Relaxed structures from a DFT study of a single Cu adatom on Cu(111) with Sn in a quarter of its top layer

They can include metastable forms and reference structures, such as a clean host or a free molecule. Learned potentials proposed many of the starting structures, and made any amorphous part.

A clean slab (Cu60Sn4), relaxed in r2SCAN+rVV10 with the first 32 atoms held:
64
Lattice="10.0709 0 0 5.0354 8.7217 0 0 0 21.7" pbc="T T F"
Cu 1.259 0.727 2
Cu 3.777 0.727 2
Cu 6.294 0.727 2
Cu 8.812 0.727 2
Cu 2.518 2.907 2
Cu 5.035 2.907 2
Cu 7.553 2.907 2
Cu 10.071 2.907 2
Cu 3.777 5.088 2
Cu 6.294 5.088 2
Cu 8.812 5.088 2
Cu 11.33 5.088 2
Cu 5.035 7.268 2
Cu 7.553 7.268 2
Cu 10.071 7.268 2
Cu 12.589 7.268 2
Cu 2.518 1.454 4.056
Cu 5.035 1.454 4.056
Cu 7.553 1.454 4.056
Cu 10.071 1.454 4.056
Cu 3.777 3.634 4.056
Cu 6.294 3.634 4.056
Cu 8.812 3.634 4.056
Cu 11.33 3.634 4.056
Cu 5.035 5.814 4.056
Cu 7.553 5.814 4.056
Cu 10.071 5.814 4.056
Cu 12.589 5.814 4.056
Cu 6.294 7.995 4.056
Cu 8.812 7.995 4.056
Cu 11.33 7.995 4.056
Cu 13.848 7.995 4.056
Cu 0.008 0.005 6.11
Cu 2.509 0.005 6.11
Cu 5.044 0.005 6.11
Cu 7.545 0.005 6.11
Cu 1.259 2.171 6.11
Cu 3.777 2.18 6.089
Cu 6.294 2.171 6.11
Cu 8.812 2.18 6.089
Cu 2.526 4.366 6.11
Cu 5.027 4.366 6.11
Cu 7.561 4.366 6.11
Cu 10.063 4.366 6.11
Cu 3.777 6.532 6.11
Cu 6.294 6.541 6.089
Cu 8.812 6.532 6.11
Cu 11.33 6.541 6.089
Cu 3.777 0.728 8.141
Cu 8.812 0.728 8.141
Cu 2.518 2.907 8.141
Cu 5.035 2.907 8.141
Cu 7.554 2.907 8.141
Cu 10.07 2.907 8.141
Cu 6.294 5.088 8.141
Cu 11.33 5.088 8.141
Cu 5.036 7.268 8.141
Cu 7.553 7.268 8.141
Cu 10.072 7.268 8.141
Cu 12.588 7.268 8.141
Sn 1.259 0.727 8.814
Sn 6.294 0.727 8.814
Sn 3.777 5.088 8.814
Sn 8.812 5.088 8.814

A clean slab (Cu60Sn4), relaxed in PBEsol with the first 32 atoms held:
64
Lattice="10.08 0 0 5.04 8.7295 0 0 0 21.7195" pbc="T T F"
Cu 1.26 0.727 2.002
Cu 3.78 0.727 2.002
Cu 6.3 0.727 2.002
Cu 8.82 0.727 2.002
Cu 2.52 2.91 2.002
Cu 5.04 2.91 2.002
Cu 7.56 2.91 2.002
Cu 10.08 2.91 2.002
Cu 3.78 5.092 2.002
Cu 6.3 5.092 2.002
Cu 8.82 5.092 2.002
Cu 11.34 5.092 2.002
Cu 5.04 7.275 2.002
Cu 7.56 7.275 2.002
Cu 10.08 7.275 2.002
Cu 12.6 7.275 2.002
Cu 2.52 1.455 4.059
Cu 5.04 1.455 4.059
Cu 7.56 1.455 4.059
Cu 10.08 1.455 4.059
Cu 3.78 3.637 4.059
Cu 6.3 3.637 4.059
Cu 8.82 3.637 4.059
Cu 11.34 3.637 4.059
Cu 5.04 5.82 4.059
Cu 7.56 5.82 4.059
Cu 10.08 5.82 4.059
Cu 12.6 5.82 4.059
Cu 6.3 8.002 4.059
Cu 8.82 8.002 4.059
Cu 11.34 8.002 4.059
Cu 13.86 8.002 4.059
Cu 0.008 0.004 6.112
Cu 2.512 0.004 6.112
Cu 5.048 0.004 6.112
Cu 7.552 0.004 6.112
Cu 1.26 2.173 6.112
Cu 3.78 2.182 6.096
Cu 6.3 2.173 6.112
Cu 8.82 2.182 6.096
Cu 2.528 4.369 6.112
Cu 5.032 4.369 6.112
Cu 7.568 4.369 6.112
Cu 10.072 4.369 6.112
Cu 3.78 6.538 6.112
Cu 6.3 6.547 6.096
Cu 8.82 6.538 6.112
Cu 11.34 6.547 6.096
Cu 3.78 0.728 8.148
Cu 8.82 0.728 8.148
Cu 2.52 2.91 8.148
Cu 5.04 2.91 8.148
Cu 7.56 2.91 8.148
Cu 10.08 2.91 8.148
Cu 6.3 5.093 8.148
Cu 11.34 5.093 8.148
Cu 5.04 7.274 8.148
Cu 7.56 7.274 8.148
Cu 10.08 7.274 8.148
Cu 12.6 7.274 8.148
Sn 1.26 0.727 8.8
Sn 6.3 0.727 8.8
Sn 3.78 5.092 8.8
Sn 8.82 5.092 8.8

A clean slab (Cu60Sn4), relaxed in RPBE with the first 32 atoms held:
64
Lattice="10.3891 0 0 5.1946 8.9972 0 0 0 22.3857" pbc="T T F"
Cu 1.299 0.75 2.063
Cu 3.896 0.75 2.063
Cu 6.493 0.75 2.063
Cu 9.091 0.75 2.063
Cu 2.597 2.999 2.063
Cu 5.194 2.999 2.063
Cu 7.792 2.999 2.063
Cu 10.389 2.999 2.063
Cu 3.896 5.248 2.063
Cu 6.493 5.248 2.063
Cu 9.091 5.248 2.063
Cu 11.688 5.248 2.063
Cu 5.195 7.498 2.063
Cu 7.792 7.498 2.063
Cu 10.389 7.498 2.063
Cu 12.986 7.498 2.063
Cu 2.597 1.5 4.184
Cu 5.195 1.5 4.184
Cu 7.792 1.5 4.184
Cu 10.389 1.5 4.184
Cu 3.896 3.749 4.184
Cu 6.493 3.749 4.184
Cu 9.091 3.749 4.184
Cu 11.688 3.749 4.184
Cu 5.195 5.998 4.184
Cu 7.792 5.998 4.184
Cu 10.389 5.998 4.184
Cu 12.986 5.998 4.184
Cu 6.493 8.248 4.184
Cu 9.091 8.248 4.184
Cu 11.688 8.248 4.184
Cu 14.285 8.248 4.184
Cu 0.008 0.005 6.296
Cu 2.589 0.005 6.296
Cu 5.203 0.005 6.296
Cu 7.784 0.005 6.296
Cu 1.299 2.24 6.296
Cu 3.896 2.249 6.28
Cu 6.493 2.24 6.296
Cu 9.091 2.249 6.28
Cu 2.605 4.503 6.296
Cu 5.186 4.503 6.296
Cu 7.8 4.503 6.296
Cu 10.381 4.503 6.296
Cu 3.896 6.739 6.296
Cu 6.493 6.748 6.28
Cu 9.091 6.739 6.296
Cu 11.688 6.748 6.28
Cu 3.896 0.75 8.395
Cu 9.091 0.75 8.395
Cu 2.597 2.999 8.395
Cu 5.195 2.999 8.395
Cu 7.792 2.999 8.395
Cu 10.389 2.999 8.395
Cu 6.493 5.248 8.395
Cu 11.688 5.248 8.395
Cu 5.195 7.498 8.395
Cu 7.792 7.498 8.395
Cu 10.389 7.498 8.395
Cu 12.986 7.498 8.395
Sn 1.299 0.75 9.063
Sn 6.493 0.75 9.063
Sn 3.896 5.248 9.063
Sn 9.091 5.248 9.063
